Relaxed point defects in Sb3AsTe6 (P21/m)

Each is one defect in a periodic cell, named by the atoms that it adds and removes. Nearby atoms may have rearranged, and its site needn't be the most stable one. Unless it was free, the lattice is the bulk crystal's, which may come from another functional.

One Te vacancy (As6Sb18Te35), relaxed in r2SCAN+D4:
59
Lattice="0 12.6038 0 -4.8198 0 12.2981 18.0565 12.6038 -12.5399" pbc="T T T"
Te 16.91 15.768 -11.457
Te 16.917 19.956 -11.529
Te 16.91 24.144 -11.457
Te 13.666 13.654 -5.976
Te 13.808 17.824 -5.993
Te 13.808 22.088 -5.993
Sb 10.675 9.457 -5.567
Sb 10.675 17.851 -5.567
Sb 10.615 13.654 -5.471
Te 7.744 9.43 -4.981
Te 7.744 17.878 -4.981
Te 7.647 13.654 -4.74
Sb 13.814 15.762 -3.974
Sb 13.863 19.956 -4.018
Sb 13.814 24.15 -3.974
Te 11.113 19.956 -3.362
Te 11.07 11.501 -3.31
Te 11.07 15.807 -3.31
Te 4.093 3.127 -2.811
Te 4.114 7.352 -2.802
Te 4.093 11.578 -2.811
Sb 6.168 5.244 -1.874
Sb 6.168 9.461 -1.874
Sb 6.101 13.654 -1.783
Te 8.231 19.956 -1.059
Te 8.222 11.58 -0.952
Te 8.222 15.728 -0.952
As 2.81 3.175 -0.532
As 2.819 7.352 -0.527
As 2.81 11.529 -0.532
As 10.394 17.841 0.235
As 10.394 22.071 0.235
As 10.41 13.654 0.351
Te 4.964 5.258 0.706
Te 4.964 9.446 0.706
Te 4.914 13.654 0.86
Sb 7.057 19.956 1.576
Sb 7.038 11.574 1.66
Sb 7.038 15.734 1.66
Te 9.1 17.872 2.516
Te 9.1 22.04 2.516
Te 9.092 13.654 2.606
Te 2.085 5.107 3.022
Te 2.085 9.597 3.022
Sb -0.654 5.231 3.684
Sb -0.654 9.473 3.684
Sb 0.223 13.654 3.809
Te 5.572 7.352 4.533
Te 5.459 11.596 4.627
Te 5.459 15.712 4.627
Sb 2.608 7.352 5.106
Sb 2.504 11.627 5.329
Sb 2.504 15.681 5.329
Te -0.609 3.055 5.631
Te -0.609 11.65 5.631
Te -0.451 7.352 5.693
Te -3.727 5.256 11.226
Te -3.727 9.449 11.226
Te -3.721 1.05 11.376

Sn in place of one Sb atom (As6Sb17SnTe36, charge +1), relaxed in r2SCAN+rVV10:
60
Lattice="0 -12.5867 0 -13.1552 0 0.2349 4.7847 0 -12.2627" pbc="T T T"
As 1.919 -11.479 -11.811
As 1.936 -7.282 -11.786
As 1.954 -3.104 -11.805
Te -3.437 -11.494 -11.307
Te 3.66 -9.445 -11.306
Te -3.452 -7.295 -11.284
Te -3.449 -3.108 -11.301
Te 3.664 -1.056 -11.306
Te 3.682 -5.258 -11.25
Sb -1.364 -9.388 -10.393
Sb -1.381 -5.194 -10.413
Sb -1.363 -1.006 -10.403
Te 0.676 -11.478 -9.482
Te 0.669 -7.267 -9.477
Te 0.674 -3.089 -9.501
Te -6.269 -11.56 -9.016
Te -6.242 -7.341 -8.986
Te -6.233 -3.181 -8.997
Sb -9.013 -11.536 -8.321
Sb -8.993 -7.335 -8.309
Sb -8.984 -3.138 -8.328
Te -2.814 -1.028 -7.356
Te -2.822 -9.535 -7.319
Te -2.853 -5.308 -7.34
Sb -5.801 -9.468 -6.803
Sb -5.801 -5.269 -6.756
Sb -5.777 -1.059 -6.824
Te -8.904 -9.458 -6.303
Te -8.954 -5.242 -6.319
Te -8.882 -1.056 -6.317
Te 0.479 -11.552 -5.741
Te 0.532 -7.366 -5.711
Te 0.55 -3.164 -5.717
Sn -2.588 -11.593 -5.184
Sb -2.577 -7.377 -5.151
Sb -2.562 -3.204 -5.18
Te -5.528 -11.567 -4.626
Te -5.551 -7.384 -4.593
Te -5.511 -3.146 -4.595
Sb 0.685 -9.508 -3.712
Sb 0.668 -5.299 -3.707
Sb 0.694 -1.099 -3.714
Te -2.084 -9.578 -3.023
Te -2.09 -5.265 -2.979
Te -2.067 -1.02 -3.029
Te -9.057 -9.441 -2.589
Te -9.06 -5.249 -2.589
Te -9.052 -1.037 -2.592
Sb -7.013 -11.53 -1.659
Sb -7.019 -3.139 -1.658
Sb -7.031 -7.339 -1.645
Te -12.031 -11.49 -0.754
Te -4.947 -9.42 -0.751
Te -12.058 -7.304 -0.782
Te -4.963 -5.234 -0.76
Te -12.061 -3.098 -0.792
Te -4.954 -1.037 -0.762
As -10.301 -9.454 -0.259
As -10.311 -5.267 -0.269
As -10.299 -1.071 -0.266

Sn in place of one Sb atom (As16Sb47SnTe96, charge -1), relaxed in r2SCAN+rVV10:
160
Lattice="0 16.7823 0 -8.3705 8.3911 -12.0278 -17.94 8.3911 12.4976" pbc="T T T"
Te -9.495 11.507 -10.9
Te -9.504 15.733 -10.933
Te -9.498 19.902 -10.932
Te -9.495 24.111 -10.918
Te -6.321 13.635 -9.03
Te -6.336 17.805 -9.004
Te -6.315 21.984 -9.036
Sb -9.033 9.435 -8.344
Sb -9.062 13.619 -8.288
Sb -9.052 22.029 -8.279
Sb -9.068 17.818 -8.238
Sb -5.801 7.333 -6.851
Sb -5.807 11.516 -6.845
Sb -5.828 15.712 -6.813
Sb -5.821 19.917 -6.818
Te -8.87 7.331 -6.297
Te -8.89 11.498 -6.305
Te -8.905 15.694 -6.25
Te -8.897 19.912 -6.254
Te -12.625 13.648 -5.546
Te -12.63 17.857 -5.55
Te -12.623 22.06 -5.529
Te -12.607 26.239 -5.512
Sb -15.704 13.651 -4.998
Sb -15.711 17.846 -4.996
Sb -15.709 22.038 -4.983
Sb -15.702 26.236 -4.976
Te -5.462 9.41 -4.668
Te -5.498 5.231 -4.633
Te -5.496 13.594 -4.629
Te -5.501 17.807 -4.621
Te -18.661 13.621 -4.387
Te -18.66 17.81 -4.374
Te -18.662 22.011 -4.375
Te -18.654 26.208 -4.374
Sb -12.469 15.736 -3.553
Sb -12.472 11.545 -3.518
Sb -12.471 19.937 -3.538
Sb -12.474 24.127 -3.502
Te -15.22 11.552 -2.794
Te -15.199 15.742 -2.797
Te -15.204 19.938 -2.789
Te -15.224 24.152 -2.785
Te -9.042 11.594 -2.653
Te -9.052 7.331 -2.638
Te -9.017 15.753 -2.569
Te -9.021 19.944 -2.567
Te -22.181 15.75 -2.344
Te -22.184 19.945 -2.336
Te -22.185 24.139 -2.346
Te -22.187 28.338 -2.349
Sb -6.981 5.264 -1.655
Sn -7.009 9.456 -1.741
Sb -6.977 13.643 -1.649
Sb -6.991 17.846 -1.623
Sb -20.141 13.646 -1.412
Sb -20.133 17.838 -1.411
Sb -20.143 22.033 -1.408
Sb -20.147 26.232 -1.405
Te -12.018 9.461 -0.884
Te -12.034 13.648 -0.861
Te -12.024 17.841 -0.873
Te -12.04 22.04 -0.862
Te -4.873 7.315 -0.746
Te -4.88 11.556 -0.739
Te -4.92 15.724 -0.745
Te -4.919 19.94 -0.75
Te -18.067 15.728 -0.537
Te -18.067 19.928 -0.532
Te -18.08 24.123 -0.511
Te -18.078 28.313 -0.515
As -10.294 7.35 -0.331
As -10.286 11.546 -0.344
As -10.32 15.732 -0.282
As -10.323 19.934 -0.28
As -23.497 15.749 -0.063
As -23.5 19.933 -0.057
As -23.493 24.123 -0.062
As -23.492 28.334 -0.064
As -2.895 5.319 0.48
As -2.829 9.441 0.511
As -2.883 13.571 0.492
As -2.791 17.824 0.535
As -15.974 13.613 0.745
As -15.976 17.818 0.742
As -15.974 22.025 0.744
As -15.979 26.21 0.752
Te -8.24 5.251 0.95
Te -8.246 9.439 0.992
Te -8.236 13.629 0.956
Te -8.234 17.834 0.977
Te -21.399 13.636 1.194
Te -21.387 17.826 1.197
Te -21.401 22.016 1.2
Te -21.404 26.218 1.206
Te -14.272 11.514 1.344
Te -14.27 15.71 1.326
Te -14.27 19.909 1.328
Te -14.269 24.112 1.341
Sb -6.203 7.366 1.812
Sb -6.197 11.485 1.818
Sb -6.147 15.704 1.867
Sb -6.145 19.932 1.864
Sb -19.323 15.716 2.08
Sb -19.323 19.914 2.08
Sb -19.337 24.109 2.095
Sb -19.336 28.303 2.093
Te -4.132 5.235 2.796
Te -4.143 9.418 2.79
Te -4.128 13.615 2.806
Te -4.127 17.812 2.808
Te -17.286 13.611 3.027
Te -17.287 17.808 3.025
Te -17.284 22.005 3.026
Te -17.303 26.199 3.027
Te -11.139 9.434 3.257
Te -11.089 13.622 3.265
Te -11.09 17.815 3.255
Te -11.09 22.018 3.259
Te -24.221 17.809 3.458
Sb -13.856 9.436 4.046
Sb -13.827 13.629 4.006
Sb -13.826 17.823 3.997
Sb -13.827 22.019 4.001
Te -7.66 7.363 4.844
Te -7.644 15.75 4.848
Te -7.643 19.947 4.84
Te -7.666 11.566 4.856
Te -20.774 15.733 5.037
Te -20.793 19.964 5.036
Te -20.813 24.153 5.07
Te -20.806 28.332 5.071
Sb -10.599 7.337 5.454
Sb -10.603 11.525 5.462
Sb -10.586 15.723 5.456
Sb -10.585 19.923 5.451
Te -13.697 7.301 6.019
Te -13.701 11.532 6.026
Te -13.682 15.713 6.001
Te -13.68 19.901 5.997
Te -17.4 13.664 6.706
Te -17.344 17.858 6.711
Te -17.398 22.045 6.71
Te -17.4 26.246 6.711
Sb -20.476 17.844 7.206
Sb -20.493 13.648 7.259
Sb -20.494 22.039 7.254
Sb -20.504 26.233 7.264
Sb -17.255 11.545 8.705
Sb -17.257 15.742 8.706
Sb -17.263 19.934 8.713
Sb -17.255 24.133 8.708
Te -19.999 15.767 9.43
Te -20.008 19.922 9.427
Te -19.99 11.56 9.459
Te -19.99 24.122 9.454
Te -16.833 9.456 11.365
Te -16.835 13.646 11.391
Te -16.823 17.847 11.382
Te -16.832 22.048 11.39

One Sb vacancy (As6Sb17Te36), relaxed in r2SCAN+rVV10:
59
Lattice="0 -12.5867 0 -13.1552 0 0.2349 17.94 -12.5867 -12.4976" pbc="T T T"
As 15.125 -15.746 -12.072
As 15.2 -24.05 -11.868
As 15.183 -19.982 -11.932
Te 9.7 -15.726 -11.617
Te 9.701 -19.93 -11.491
Te 9.641 -24.149 -11.427
Te 3.69 -13.671 -11.315
Te 3.665 -17.816 -11.143
Te 3.683 -21.985 -10.897
Sb 11.791 -17.842 -10.693
Sb 11.779 -22.062 -10.576
Sb 11.82 -13.63 -10.642
Te 13.868 -15.738 -9.761
Te 13.766 -19.917 -9.713
Te 13.827 -11.562 -9.644
Te 6.651 -19.962 -9.182
Te 6.973 -15.67 -9.244
Te 6.031 -11.672 -8.98
Sb 4.203 -15.523 -8.665
Sb 4.009 -19.814 -8.201
Te 10.348 -17.83 -7.747
Te 10.359 -13.592 -7.658
Te 10.255 -9.455 -7.697
Te 4.348 -12.939 -7.198
Sb 7.369 -17.803 -7.079
Sb 7.447 -13.618 -7.013
Sb 7.047 -9.447 -6.878
Te 4.386 -17.474 -6.46
Te 4.267 -9.152 -6.156
Te 0.652 -15.688 -5.78
Te 0.628 -7.359 -5.768
Te 0.507 -11.513 -5.735
Sb -2.536 -7.361 -5.357
Sb -2.452 -15.744 -5.295
Sb -2.557 -11.468 -5.265
Te -5.358 -15.748 -4.662
Te -5.431 -7.325 -4.637
Te -5.532 -11.519 -4.539
Sb 0.727 -5.247 -3.79
Sb 0.644 -13.617 -3.748
Sb 0.669 -9.408 -3.713
Te -2.12 -13.658 -3.109
Te -2.087 -9.38 -3.071
Te -2.026 -5.247 -3.117
Te 4.111 -13.608 -2.895
Te -9.041 -5.28 -2.561
Te -9.126 -9.44 -2.46
Sb -6.963 -3.154 -1.673
Sb -7.074 -11.52 -1.557
Sb -7.023 -7.379 -1.596
Te 1.064 -7.341 -1.1
Te 1.111 -3.161 -1.104
Te 1.066 -11.537 -1.037
Te -4.944 -5.267 -0.824
Te -4.935 -1.02 -0.752
Te -4.94 -9.473 -0.712
As -10.308 -1.075 -0.364
As -10.332 -5.263 -0.279
As -10.429 -9.456 -0.178

One Te vacancy (As6Sb18Te35), relaxed in r2SCAN+rVV10:
59
Lattice="0 -12.5867 0 -13.1552 0 0.2349 17.94 -12.5867 -12.4976" pbc="T T T"
As 15.119 -19.941 -12.011
As 15.119 -15.722 -12.011
As 15.137 -24.124 -11.9
Te 9.705 -19.922 -11.547
Te 9.705 -15.74 -11.547
Te 9.645 -24.124 -11.384
Te 3.669 -17.831 -11.213
Te 3.663 -22.015 -11.142
Te 3.663 -13.648 -11.142
Sb 11.791 -17.831 -10.671
Sb 11.775 -22.05 -10.584
Sb 11.775 -13.612 -10.584
Te 13.829 -19.912 -9.723
Te 13.829 -15.751 -9.723
Te 13.827 -11.538 -9.638
Te 6.844 -20.075 -9.243
Te 6.844 -15.588 -9.243
Sb 4.104 -19.95 -8.566
Sb 4.104 -15.713 -8.566
Sb 4.997 -11.538 -8.468
Te 10.35 -17.831 -7.731
Te 10.229 -13.593 -7.629
Te 10.229 -9.482 -7.629
Sb 7.373 -17.831 -7.159
Sb 7.269 -13.561 -6.935
Sb 7.269 -9.515 -6.935
Te 4.162 -13.528 -6.626
Te 4.162 -9.548 -6.626
Te 4.34 -17.831 -6.548
Te 0.593 -15.699 -5.747
Te 0.445 -11.538 -5.726
Te 0.593 -7.377 -5.747
Sb -2.52 -15.731 -5.293
Sb -2.52 -7.344 -5.293
Sb -2.581 -11.538 -5.195
Te -5.463 -15.758 -4.711
Te -5.463 -7.318 -4.711
Te -5.564 -11.538 -4.468
Sb 0.673 -5.244 -3.767
Sb 0.619 -13.643 -3.716
Sb 0.619 -9.433 -3.716
Te -2.076 -5.244 -3.086
Te -2.126 -13.692 -3.037
Te -2.126 -9.384 -3.037
Te -9.075 -13.613 -2.575
Te -9.075 -9.463 -2.575
Te -9.051 -5.244 -2.564
Sb -7.001 -7.35 -1.627
Sb -7.001 -3.139 -1.627
Sb -7.081 -11.538 -1.531
Te 1.083 -7.337 -1.092
Te 1.083 -3.152 -1.092
Te 1.088 -11.538 -0.945
Te -4.942 -5.244 -0.809
Te -4.961 -9.468 -0.696
Te -4.961 -1.021 -0.696
As -10.354 -9.414 -0.288
As -10.339 -5.244 -0.284
As -10.354 -1.074 -0.288
